Relaxed crystal structures

InGaO2 (R-3m), relaxed in r2SCAN:
{"group": "R-3m", "cell": {"a": 2.985, "c": 19.377}, "sites": [["In", "3a", 0, 0, 0], ["Ga", "3b", 0, 0, 0.5], ["O", "6c", 0, 0, 0.2199]]}

InGaO2 (I4/mmm), relaxed in r2SCAN:
{"group": "I4/mmm", "cell": {"a": 6.717, "c": 9.723}, "sites": [["In", "8h", 0.2274, 0.2274, 0], ["Ga", "4e", 0, 0, 0.2674], ["Ga", "4d", 0, 0.5, 0.25], ["O", "16n", 0, 0.2742, 0.3583]]}

InGaO2 (P21/m), relaxed in r2SCAN:
{"group": "P2_1/m", "cell": {"a": 5.888, "b": 3.138, "c": 54.674, "beta": 92.11}, "sites": [["Ga", "2e", 0.6464, 0.25, 0.0725], ["Ga", "2e", 0.1337, 0.25, 0.0335], ["Ga", "2e", 0.134, 0.75, 0.0866], ["Ga", "2e", 0.6468, 0.75, 0.0194], ["O", "2e", 0.9308, 0.25, 0.0877], ["O", "2e", 0.8492, 0.25, 0.0184], ["O", "2e", 0.3768, 0.25, 0.0896], ["O", "2e", 0.4032, 0.25, 0.0164], ["O", "2e", 0.147, 0.75, 0.0516], ["O", "2e", 0.633, 0.75, 0.0545], ["Ga", "2e", 0.4283, 0.75, 0.179], ["Ga", "2e", 0.913, 0.75, 0.1394], ["In", "2e", 0.9252, 0.25, 0.1968], ["Ga", "2e", 0.425, 0.25, 0.1256], ["O", "2e", 0.6928, 0.75, 0.1972], ["O", "2e", 0.6265, 0.75, 0.1247], ["O", "2e", 0.1855, 0.75, 0.1999], ["O", "2e", 0.1839, 0.75, 0.1224], ["O", "2e", 0.927, 0.25, 0.1574], ["O", "2e", 0.4106, 0.25, 0.161], ["Ga", "2e", 0.2705, 0.25, 0.2983], ["Ga", "2e", 0.754, 0.25, 0.2586], ["In", "2e", 0.7761, 0.75, 0.3167], ["In", "2e", 0.2561, 0.75, 0.2407], ["O", "2e", 0.5349, 0.25, 0.3171], ["O", "2e", 0.4877, 0.25, 0.2407], ["O", "2e", 1.0307, 0.25, 0.3198], ["O", "2e", 0.9965, 0.25, 0.2376], ["O", "2e", 0.7708, 0.75, 0.2767], ["O", "2e", 0.2542, 0.75, 0.2805], ["In", "2e", 0.2085, 1.25, 0.3618], ["In", "2e", 0.7072, 0.75, 0.3746], ["In", "2e", 0.504, 0.75, 0.4257], ["In", "2e", 0.0219, 0.25, 0.4172], ["In", "2e", 0.3216, 0.75, 0.4787], ["In", "2e", 0.8312, 0.25, 0.4683]]}

InGaO2 (I4mm), relaxed in r2SCAN:
{"group": "I4mm", "cell": {"a": 3.741, "c": 8.982}, "sites": [["In", "2a", 0, 0, 0.3784], ["Ga", "2a", 0, 0, 0.6684], ["O", "4b", 0, 0.5, 0.2536]]}

InGaO2 (P21/m), relaxed in r2SCAN:
{"group": "P2_1/m", "cell": {"a": 5.872, "b": 3.126, "c": 61.883, "beta": 90.52}, "sites": [["Ga", "2e", 0.628, 0.25, 0.0642], ["Ga", "2e", 0.1256, 0.25, 0.0298], ["Ga", "2e", 0.1113, 0.75, 0.0768], ["Ga", "2e", 0.642, 0.75, 0.0172], ["O", "2e", 0.9083, 0.25, 0.0777], ["O", "2e", 0.8453, 0.25, 0.0163], ["O", "2e", 0.3547, 0.25, 0.0795], ["O", "2e", 0.399, 0.25, 0.0145], ["O", "2e", 0.1345, 0.75, 0.0459], ["O", "2e", 0.6191, 0.75, 0.0482], ["Ga", "2e", 0.3815, 0.75, 0.158], ["Ga", "2e", 0.8797, 0.75, 0.124], ["Ga", "2e", 0.8622, 0.25, 0.1712], ["Ga", "2e", 0.3964, 0.25, 0.1111], ["O", "2e", 0.6622, 0.75, 0.1717], ["O", "2e", 0.5996, 0.75, 0.1103], ["O", "2e", 0.1076, 0.75, 0.1732], ["O", "2e", 0.1527, 0.75, 0.1086], ["O", "2e", 0.8875, 0.25, 0.14], ["O", "2e", 0.374, 0.25, 0.1421], ["Ga", "2e", 0.1651, 0.25, 0.2586], ["Ga", "2e", 0.6559, 0.25, 0.2232], ["In", "2e", 0.6535, 0.75, 0.2753], ["In", "2e", 0.1597, 0.75, 0.2081], ["O", "2e", 0.4176, 0.25, 0.2759], ["O", "2e", 0.3939, 0.25, 0.2075], ["O", "2e", 0.9176, 0.25, 0.277], ["O", "2e", 0.9023, 0.25, 0.2044], ["O", "2e", 0.6697, 0.75, 0.2396], ["O", "2e", 0.153, 0.75, 0.243], ["In", "2e", 0.9856, 0.25, 0.312], ["O", "2e", 0.1947, 0.75, 0.321], ["O", "2e", 0.7308, 0.75, 0.3105], ["In", "2e", 0.5032, 0.75, 0.3385], ["In", "2e", 1.096, 0.75, 0.3831], ["In", "2e", 0.6021, 0.25, 0.3811], ["In", "2e", 1.0587, -0.25, 0.4314], ["In", "2e", 0.5639, 1.25, 0.4312], ["In", "2e", 0.7711, 0.75, 0.4769], ["In", "2e", 0.267, 0.25, 0.4742]]}

InGaO2 (P21/m), relaxed in r2SCAN:
{"group": "P2_1/m", "cell": {"a": 5.895, "b": 3.127, "c": 55.352, "beta": 93.48}, "sites": [["Ga", "2e", 0.6953, 0.25, 0.0787], ["Ga", "2e", 0.1709, 0.25, 0.0393], ["Ga", "2e", 0.1875, 0.75, 0.0922], ["In", "2e", 0.6698, 0.75, 0.0218], ["O", "2e", 0.9847, 0.25, 0.0934], ["O", "2e", 0.9023, 0.25, 0.0214], ["O", "2e", 0.4277, 0.25, 0.0954], ["O", "2e", 0.4089, 0.25, 0.0186], ["O", "2e", 0.1926, 0.75, 0.0572], ["O", "2e", 0.6773, 0.75, 0.0608], ["Ga", "2e", 0.5, 0.75, 0.1841], ["Ga", "2e", 0.9753, 0.75, 0.1444], ["In", "2e", 1.0015, 0.25, 0.2011], ["Ga", "2e", 0.4832, 0.25, 0.1311], ["O", "2e", 0.7687, 0.75, 0.202], ["O", "2e", 0.6855, 0.75, 0.13], ["O", "2e", 0.2616, 0.75, 0.2048], ["O", "2e", 0.2433, 0.75, 0.1279], ["O", "2e", 0.9933, 0.25, 0.1623], ["O", "2e", 0.4783, 0.25, 0.1662], ["Ga", "2e", 0.3621, 0.25, 0.303], ["Ga", "2e", 0.8372, 0.25, 0.2619], ["Ga", "2e", 0.8657, 0.75, 0.3143], ["In", "2e", 0.3354, 0.75, 0.2454], ["O", "2e", 0.6588, 0.25, 0.3173], ["O", "2e", 0.5667, 0.25, 0.2447], ["O", "2e", 0.0903, 0.25, 0.3198], ["O", "2e", 0.0771, 0.25, 0.2418], ["O", "2e", 0.8604, 0.75, 0.2798], ["O", "2e", 0.346, 0.75, 0.285], ["In", "2e", 0.1825, 0.25, 0.3664], ["In", "2e", 0.6873, 0.75, 0.3735], ["In", "2e", 0.5103, 0.75, 0.4247], ["In", "2e", 0.0198, 0.25, 0.4213], ["In", "2e", 0.2679, 0.75, 0.475], ["In", "2e", 0.7713, 0.25, 0.4706]]}

InGaO2 (I-4m2), relaxed in r2SCAN:
{"group": "I-4m2", "cell": {"a": 3.058, "c": 13.168}, "sites": [["Ga", "2a", 0, 0, 0], ["In", "2c", 0, 0.5, 0.25], ["O", "4f", 0, 0.5, 0.0788]]}

InGaO2 (Amm2), relaxed in r2SCAN:
{"group": "Amm2", "cell": {"a": 3.083, "b": 20.964, "c": 7.308}, "sites": [["In", "2a", 0, 0, 0], ["In", "2b", 0.5, 0, 0.3743], ["In", "4d", 0, 0.1423, 0.0614], ["Ga", "4d", 0, 0.1363, 0.5598], ["Ga", "4e", 0.5, 0.2498, 0.8101], ["O", "4d", 0, 0.1881, 0.7642], ["O", "4d", 0, 0.1894, 0.3563], ["O", "4e", 0.5, 0.087, 0.5532], ["O", "4e", 0.5, 0.218, 0.0601]]}

InGaO2 (Amm2), relaxed in r2SCAN+rVV10:
{"group": "Amm2", "cell": {"a": 3.072, "b": 20.823, "c": 7.27}, "sites": [["In", "2a", 0, 0, 0], ["In", "2b", 0.5, 0, 0.3794], ["In", "4d", 0, 0.1417, 0.0734], ["Ga", "4d", 0, 0.1354, 0.5722], ["Ga", "4e", 0.5, 0.2499, 0.8222], ["O", "4d", 0, 0.1878, 0.7765], ["O", "4d", 0, 0.1888, 0.3682], ["O", "4e", 0.5, 0.0856, 0.5655], ["O", "4e", 0.5, 0.2179, 0.0722]]}
